Relaxed structures from a DFT study of one Sc atom on free-standing monolayer h-BN with a single B vacancy

They can include metastable forms and reference structures, such as a clean host or a free molecule. Learned potentials proposed many of the starting structures, and made any amorphous part.

A slab (B35N36Sc), relaxed in r2SCAN+rVV10:
72
Lattice="14.9964 0 0 -7.4982 12.9873 0 0 0 14" pbc="T T F"
N -0.002 5.774 6.042
B -1.253 6.493 6.012
B 1.249 6.494 6.014
N -1.252 7.936 5.969
N 1.248 7.937 5.977
B -2.502 8.657 6.017
B -0.002 8.658 5.967
B 2.498 8.657 6.035
N -0.002 10.102 5.98
B -1.251 10.823 6.02
B 1.247 10.823 6.036
B 7.496 0.002 6.073
N 7.497 1.444 6.112
B 6.245 2.165 6.144
N 6.247 3.608 6.143
B 4.996 4.327 6.143
B 7.496 4.329 6.14
N -2.505 5.774 6.053
N 2.5 5.774 6.051
N 4.998 5.772 6.111
N 9.994 5.771 6.113
B 3.749 6.493 6.07
B 11.243 6.493 6.066
N -3.751 7.933 6.059
N 3.746 7.934 6.075
N -2.5 10.1 6.051
N 2.495 10.1 6.078
N -1.248 12.267 6.058
N 1.245 12.267 6.076
B 5.006 0 6.168
B 9.986 0 6.198
N 4.995 1.444 6.207
N 9.997 1.444 6.235
B 8.748 2.165 6.157
N 3.747 3.606 6.204
N 8.746 3.608 6.153
N 11.245 3.605 6.223
B -0.002 4.337 6.195
B 2.502 4.337 6.162
B 9.996 4.327 6.154
B 12.49 4.337 6.173
N 7.496 5.772 6.155
B 6.248 6.495 6.159
B 8.744 6.495 6.157
N 6.248 7.937 6.239
N 8.744 7.938 6.23
B 4.992 8.65 6.2
B 10 8.65 6.182
B -3.744 10.818 6.205
B 3.739 10.818 6.239
B 3.741 2.161 6.314
B 11.251 2.161 6.34
N -1.262 3.629 6.28
N 1.258 3.629 6.269
B 7.496 8.665 6.346
N -4.987 10.081 6.291
N 4.982 10.081 6.319
N -3.727 12.263 6.278
N 3.722 12.263 6.317
N 2.501 1.446 6.558
N 12.491 1.446 6.585
B -1.254 2.218 6.609
B 1.251 2.218 6.595
N 7.497 10.097 6.592
B -6.205 10.794 6.616
B 6.202 10.794 6.636
B -4.954 12.964 6.6
B 4.95 12.964 6.633
N 0 1.637 6.961
N -6.082 12.172 6.966
N 6.08 12.171 6.993
Sc 0.009 0.009 8.033

A slab (B35N36, net moment 1 μB), relaxed in r2SCAN+rVV10:
71
Lattice="14.9964 0 0 -7.4982 12.9873 0 0 0 14" pbc="T T F"
B 2.496 0.033 6.917
B 4.997 0.006 6.894
B 7.496 0 6.891
B 9.994 0 6.912
N 5.005 1.447 6.902
N 7.5 1.443 6.891
N 9.997 1.442 6.898
N 12.493 1.446 6.934
N 2.518 1.462 6.947
B 3.763 2.176 6.927
B 6.254 2.166 6.899
B 8.749 2.164 6.892
B 11.245 2.166 6.906
N 3.757 3.616 6.936
N 6.253 3.608 6.905
N 8.75 3.606 6.891
N 11.248 3.608 6.904
B -2.501 4.332 6.924
B 2.509 4.34 6.949
B 5.005 4.331 6.921
B 7.501 4.327 6.899
B 9.999 4.328 6.895
N -2.5 5.775 6.909
N -0.002 5.78 6.931
N 2.5 5.779 6.933
N 4.999 5.771 6.922
N 7.5 5.767 6.904
N 9.999 5.77 6.894
B -3.751 6.494 6.896
B -1.252 6.498 6.913
B 1.248 6.498 6.926
B 3.749 6.493 6.926
B 6.249 6.486 6.917
B 8.749 6.487 6.898
N -3.752 7.939 6.89
N -1.254 7.94 6.9
N 1.245 7.939 6.914
N 3.743 7.932 6.925
N 6.245 7.925 6.927
N 8.748 7.928 6.9
B 4.993 8.643 6.937
B 7.495 8.638 6.92
B -2.504 8.661 6.892
B -0.005 8.661 6.903
B 2.494 8.657 6.919
B 9.992 8.655 6.893
N -5.002 10.1 6.896
N -2.505 10.104 6.888
N -0.006 10.103 6.895
N 2.492 10.098 6.917
N 7.492 10.073 6.939
B -3.756 10.826 6.891
B -1.255 10.824 6.889
B 1.244 10.822 6.903
B 3.742 10.816 6.94
B 8.718 10.807 6.914
N -6.158 12.212 6.873
N -3.751 12.269 6.897
N -1.254 12.267 6.888
N 1.246 12.264 6.899
N 3.74 12.259 6.94
B 12.492 0.014 6.972
B 1.282 2.182 7.004
B 13.733 2.162 6.989
N -1.248 3.619 6.958
N 1.259 3.631 6.976
B 0.002 4.338 6.959
N 4.983 10.08 6.956
B 6.251 10.784 6.984
N 0.019 1.593 7.127
N 6.128 12.173 7.087
